Relaxed crystal structures

Ce3Fe2Ni7 (R-3m), relaxed in r2SCAN:
{"group": "R-3m", "cell": {"a": 4.986, "c": 24.563}, "sites": [["Ce", "3a", 0, 0, 0], ["Ce", "6c", 0, 0, 0.1388], ["Fe", "6c", 0, 0, 0.3319], ["Ni", "3b", 0, 0, 0.5], ["Ni", "18h", 0.165, 0.835, 0.4148]]}

Fe4Ni15Zn (P4/mmm), relaxed in r2SCAN:
{"group": "P4/mmm", "cell": {"a": 3.519, "c": 17.544}, "sites": [["Fe", "2g", 0, 0, 0.199], ["Fe", "2g", 0, 0, 0.3998], ["Ni", "1c", 0.5, 0.5, 0], ["Ni", "2e", 0, 0.5, 0.5], ["Ni", "2h", 0.5, 0.5, 0.2013], ["Ni", "2h", 0.5, 0.5, 0.4003], ["Ni", "4i", 0, 0.5, 0.102], ["Ni", "4i", 0, 0.5, 0.3004], ["Zn", "1a", 0, 0, 0]]}

LiFe4Ni15 (P4/mmm), relaxed in r2SCAN:
{"group": "P4/mmm", "cell": {"a": 3.514, "c": 17.457}, "sites": [["Li", "1a", 0, 0, 0], ["Fe", "2g", 0, 0, 0.1961], ["Fe", "2g", 0, 0, 0.3991], ["Ni", "1c", 0.5, 0.5, 0], ["Ni", "2e", 0, 0.5, 0.5], ["Ni", "2h", 0.5, 0.5, 0.1995], ["Ni", "2h", 0.5, 0.5, 0.3996], ["Ni", "4i", 0, 0.5, 0.0995], ["Ni", "4i", 0, 0.5, 0.299]]}
